Relaxed point defects in Ru5Rh (Cm)

Each is one defect in a periodic cell, named by the atoms that it adds and removes. Nearby atoms may have rearranged, and its site needn't be the most stable one. Unless it was free, the lattice is the bulk crystal's, which may come from another functional.

Ga in place of one Ru atom (GaRh10Ru49), relaxed in r2SCAN:
60
Lattice="-9.743 0 -0.004 -3.3776 6.7565 -6.1633 -6.7552 0 -12.3267" pbc="T T T"
Rh -11.65 5.402 -16.778
Ru -9.038 5.404 -16.419
Ru -15.39 2.702 -14.69
Ru -10.5 4.056 -14.7
Ru -15.408 5.406 -14.679
Ru -12.758 2.693 -14.367
Ru -7.903 4.048 -14.375
Ru -12.755 5.404 -14.345
Ru -14.277 1.353 -12.681
Ru -9.402 2.703 -12.675
Ru -14.266 4.055 -12.681
Ru -9.392 5.407 -12.684
Ru -6.77 0 -12.315
Ru -11.638 1.369 -12.348
Ru -16.5 2.706 -12.34
Ru -11.635 4.061 -12.342
Ru -6.761 5.405 -12.321
Rh -13.147 0 -10.608
Rh -8.273 1.355 -10.615
Rh -13.136 2.702 -10.612
Rh -8.269 4.05 -10.609
Rh -13.143 5.405 -10.611
Ga -10.518 0 -10.27
Ru -5.661 1.352 -10.255
Ru -10.537 2.727 -10.272
Ru -5.663 4.049 -10.26
Ru -10.531 5.384 -10.258
Ru -7.131 0 -8.529
Ru -12.03 1.35 -8.516
Ru -7.123 2.7 -8.536
Ru -12.013 4.055 -8.527
Ru -7.13 5.406 -8.537
Ru -4.506 0 -8.22
Ru -9.378 1.352 -8.181
Ru -4.525 2.709 -8.212
Ru -9.38 4.064 -8.204
Ru -4.515 5.402 -8.21
Ru -10.892 0 -6.518
Ru -6.015 1.35 -6.52
Ru -10.888 2.701 -6.518
Ru -6.024 4.054 -6.512
Ru -10.9 5.404 -6.517
Ru -8.245 0 -6.173
Ru -3.383 1.352 -6.157
Ru -8.258 2.696 -6.178
Ru -13.122 4.051 -6.177
Ru -8.26 5.388 -6.185
Rh -4.892 0 -4.45
Rh -9.765 1.352 -4.448
Rh -4.892 2.706 -4.446
Rh -9.758 4.055 -4.449
Ru -2.284 0 -4.103
Ru -7.154 1.373 -4.095
Ru -2.285 2.707 -4.097
Ru -7.16 4.029 -4.108
Ru -8.624 0 -2.372
Ru -3.752 1.35 -2.373
Ru -6.02 0 -2.037
Ru -1.138 1.354 -2.047
Ru -2.613 0 -0.376

Ga in place of one Rh atom (GaRh9Ru50), relaxed in r2SCAN:
60
Lattice="-9.743 0 -0.004 -3.3776 6.7565 -6.1633 -6.7552 0 -12.3267" pbc="T T T"
Rh -11.648 5.405 -16.776
Ru -9.047 5.39 -16.409
Ru -15.381 2.7 -14.691
Ru -10.513 4.048 -14.691
Ru -15.38 5.386 -14.693
Ru -12.769 2.699 -14.374
Ru -7.894 4.056 -14.377
Ru -12.764 5.402 -14.373
Ru -14.274 1.349 -12.698
Ru -9.388 2.707 -12.681
Ru -14.275 4.059 -12.683
Ru -9.4 5.403 -12.677
Ru -11.615 1.355 -12.341
Ru -6.766 2.698 -12.323
Ru -11.622 4.058 -12.334
Ru -6.762 5.405 -12.326
Ga -13.145 0 -10.615
Rh -8.27 1.351 -10.613
Rh -13.133 2.714 -10.607
Rh -8.27 4.052 -10.608
Rh -13.144 5.415 -10.612
Ru -10.515 0 -10.263
Ru -10.537 2.705 -10.265
Ru -5.656 4.054 -10.26
Ru -10.531 5.406 -10.264
Ru -5.669 1.366 -10.245
Ru -7.117 0 -8.546
Ru -12.003 1.37 -8.53
Ru -7.135 2.708 -8.528
Ru -12.003 4.057 -8.528
Ru -7.132 5.403 -8.535
Ru -4.531 0 -8.209
Ru -9.386 1.355 -8.21
Ru -4.517 2.701 -8.214
Ru -9.392 4.058 -8.211
Ru -4.523 5.411 -8.202
Ru -10.885 0 -6.526
Ru -6.023 1.353 -6.514
Ru -10.897 2.698 -6.52
Ru -6.01 4.049 -6.517
Ru -10.896 5.408 -6.534
Ru -8.25 0 -6.177
Ru -3.385 1.351 -6.162
Ru -8.244 2.698 -6.171
Ru -3.388 4.058 -6.16
Ru -8.237 5.401 -6.177
Rh -4.896 0 -4.444
Rh -9.766 1.341 -4.448
Rh -4.893 2.704 -4.444
Rh -9.755 4.042 -4.443
Ru -2.301 0 -4.093
Ru -7.153 1.35 -4.101
Ru -2.278 2.703 -4.096
Ru -7.159 4.052 -4.102
Ru -8.635 0 -2.363
Ru -3.754 1.353 -2.371
Ru -6.013 0 -2.048
Ru -1.145 1.346 -2.039
Ru -2.66 0 -0.337
Ru -0.004 0 -0.003
